Relaxed structures: Pnma YAlO3(001) on Ia-3 Y2O3(110)

2 cells of YAlO3(001) on 1 of Y2O3(110), with [110] along [1-1-1]; the film is strained by +1.7% and −0.3% in the plane and −0.4% along its normal. The learned potential PET-MAD placed the film on the substrate, for up to three pairs of terminations. DFT then relaxed up to 6 Å on each side of the interface, with the rest of the substrate held and the rest of the film rigid, and the same atoms of each slab alone.

The interface (Al28O144Y68), relaxed in r2SCAN+rVV10:
240
Lattice="9.167 0 0 -3.0557 8.6428 0 0 0 50.4" pbc="T T F"
O 0.858 4.26 7.02
O 3.828 2.338 7.083
Y 4.315 0.217 7.209
O 6.652 5.924 7.239
O 2.449 6.985 7.281
Y 1.542 2.227 7.388
Y 4.61 6.529 7.415
O 2.268 0.02 7.627
O -0.659 1.963 7.59
Y -1.24 4.171 7.562
Y 1.724 5.346 8.729
O 5.252 0.819 9.028
O 4.039 5.229 9.006
Y -1.715 7.266 9.039
O 5.252 7.834 8.964
Y 4.409 2.998 9.119
O 2.087 3.108 9.306
O 6.603 3.384 9.261
O -0.465 5.402 9.262
Y 7.477 1.26 9.367
O -0.732 8.544 10.676
O 2.057 6.441 10.751
Y 4.379 6.633 10.796
O -0.462 2.312 10.943
Y 4.58 0.002 11.029
Y -1.515 4.332 11.014
O 6.586 6.342 11.077
Y 1.736 2.026 11.246
O 4.054 2.213 11.247
O 6.852 0.077 11.338
Y -1.329 7.422 12.636
O 6.584 3.242 12.715
O 4.05 5.587 12.724
O -0.473 5.26 12.796
Y 7.838 1.361 12.879
Y 1.726 5.683 12.879
O 0.862 0.806 13.043
O 2.061 3.468 12.961
O 0.861 7.841 13.034
Y 4.385 3.381 13.122
O 3.917 8.638 14.431
Y 7.441 4.462 14.507
O -2.329 6.713 14.512
O 3.783 1.839 14.669
Y 1.528 2.161 14.75
O -0.727 2.482 14.832
Y 4.583 6.482 14.75
O 2.329 6.251 14.988
Y 1.726 8.502 14.993
O 5.25 4.326 15.069
Y 7.838 0.94 16.378
O 0.994 0.853 16.539
O 2.194 3.515 16.458
O -0.862 5.123 16.466
Y 4.385 2.96 16.621
Y -1.726 7.282 16.621
O 0.473 7.704 16.704
O 5.638 1.08 16.785
O 5.117 7.377 16.777
Y 1.329 5.542 16.865
Y 1.329 2.301 18.25
O 5.385 4.231 18.173
O 8.173 2.119 18.255
O 2.583 6.624 18.411
Y 4.583 0 18.493
Y -1.528 4.321 18.493
O 3.529 2.018 18.574
Y 4.782 6.342 18.736
O -2.061 6.524 18.731
O 0.727 4.412 18.812
Y 4.78 3.094 20.132
O 1.01 1.263 20.2
O 0.468 7.582 20.23
O 5.63 0.922 20.334
Y 7.841 1.352 20.32
Y 1.717 5.68 20.381
O 5.106 7.789 20.416
O 6.979 3.518 20.495
O 3.878 5.111 20.504
Y -1.753 7.717 20.561
Y 4.337 0.118 22.031
O 3.736 2.323 21.964
O 0.88 4.321 21.992
O 6.823 6.156 22.097
Y 1.512 2.163 22.289
Y 4.522 6.439 22.27
O 8.485 1.89 22.385
O 2.283 6.85 22.35
Y -1.362 4.178 22.477
O 2.179 0.003 22.574
O 6.491 3.171 23.772
O 3.872 5.076 23.781
Y 1.704 5.202 23.907
Y -1.82 7.298 23.933
O 5.232 7.776 23.92
Y 7.293 1.104 24.037
Y 4.359 3.03 24.002
O 5.125 0.796 24.391
O 1.959 2.924 24.425
O -0.61 5.477 24.405
O 1.609 5.196 26.133
O -1.822 7.519 26.125
O 7.628 0.832 26.153
O 4.263 3.127 26.214
Y -0.617 5.574 26.639
Y 5.309 1.124 26.664
Y 2.125 3.119 26.811
O 0.732 7.57 26.753
O 6.759 3.136 26.878
Y 5.271 7.493 27.013
Al 8.258 2.134 27.245
Al 5.307 4.22 27.23
Al 2.226 6.466 27.234
Al -0.806 8.562 27.227
O 0.855 1.249 27.326
O 3.978 5.654 27.315
O -0.066 3.675 27.901
O 6.523 5.508 27.936
O 3.424 1.165 27.99
O 3.001 8.002 27.975
O 1.503 5.837 28.726
O -1.166 7.697 28.729
O 7.669 1.486 28.779
O 4.916 3.445 28.782
O 2.336 3.371 29.149
O 5.413 7.683 29.201
Al 6.874 0.055 29.629
Al 3.798 2.221 29.595
Y 7.021 3.511 29.554
Al 0.769 4.357 29.586
Al -2.279 6.507 29.605
Y 0.923 7.846 29.582
Y 0.605 0.888 29.729
Y 3.641 5.197 29.728
O 5.271 1.028 30.013
O -0.842 5.315 30.017
O 2.666 1.116 30.669
O 0.13 2.909 30.661
O 5.718 5.439 30.666
O 3.175 7.241 30.666
O 7.764 0.712 31.19
O 4.144 3.27 31.184
O 1.659 5.04 31.165
O -1.947 7.587 31.171
O 6.797 3.173 31.768
O 0.686 7.495 31.768
Y 2.125 3.054 32.13
Y 5.181 7.375 32.13
Al 2.281 0.03 32.199
Al -0.775 2.19 32.199
Al 5.336 4.351 32.199
Al 2.281 6.512 32.199
Y 5.491 1.327 32.269
Y -0.621 5.649 32.269
O 0.82 1.207 32.629
O 3.876 5.528 32.629
O 3.448 1.102 33.262
O -0.155 3.646 33.263
O 6.504 5.423 33.262
O 2.9 7.968 33.263
O 7.482 1.485 33.708
O 4.976 3.263 33.71
O 1.371 5.807 33.708
O -1.135 7.584 33.71
O 2.348 3.369 34.342
O 5.404 7.69 34.342
Y 7.019 3.486 34.702
Y 0.908 7.807 34.702
Al 6.863 0.03 34.773
Y 0.598 0.891 34.841
Al 3.809 2.19 34.773
Al 0.752 4.351 34.773
Y 3.653 5.213 34.841
Al -2.303 6.511 34.773
O 5.269 1.011 35.203
O -0.843 5.332 35.203
O 2.639 1.115 35.834
O 0.135 2.894 35.837
O 5.695 5.436 35.834
O 3.19 7.215 35.837
O 7.773 0.734 36.281
O 4.167 3.276 36.285
O 1.662 5.055 36.281
O -1.944 7.597 36.285
O 6.797 3.173 36.915
O 0.686 7.495 36.915
Al 2.281 0.03 37.346
Al -0.775 2.19 37.345
Y 2.125 3.054 37.276
Al 5.336 4.351 37.346
Al 2.281 6.512 37.345
Y 5.181 7.375 37.276
Y 5.491 1.327 37.416
Y -0.621 5.649 37.416
O 0.82 1.207 37.776
O 3.876 5.528 37.776
O 3.461 1.105 38.38
O -0.152 3.662 38.38
O 6.516 5.426 38.38
O 2.903 7.984 38.38
O 7.474 1.488 38.856
O 4.981 3.251 38.856
O 1.362 5.809 38.856
O -1.131 7.572 38.856
O 2.359 3.38 39.498
O 5.415 7.702 39.498
Al 6.866 0.035 39.921
Al 3.814 2.193 39.921
Y 7.009 3.474 39.852
Al 0.755 4.357 39.921
Al -2.297 6.515 39.921
Y 0.897 7.796 39.852
Y 0.583 0.871 40.016
Y 3.639 5.192 40.016
O 5.254 0.992 40.355
O -0.857 5.313 40.355
O 2.668 1.065 40.861
O 0.072 2.901 40.862
O 5.724 5.386 40.861
O 3.127 7.222 40.862
O 7.74 0.771 41.483
O 4.216 3.263 41.484
O 1.629 5.093 41.483
O -1.895 7.584 41.484
O 6.74 3.095 42.312
O 0.629 7.416 42.312
Al 2.325 0.167 42.404
Al -0.659 2.276 42.404
Al 5.38 4.488 42.404
Al 2.397 6.597 42.404
Y 5.378 1.172 42.568
Y 2.13 3.057 42.583
Y -0.734 5.493 42.568
Y 5.186 7.378 42.583
O 0.775 1.14 42.798
O 3.83 5.461 42.798
O 3.361 1.324 43.383
O 0.087 3.641 43.38
O 6.417 5.645 43.383
O 3.142 7.963 43.38
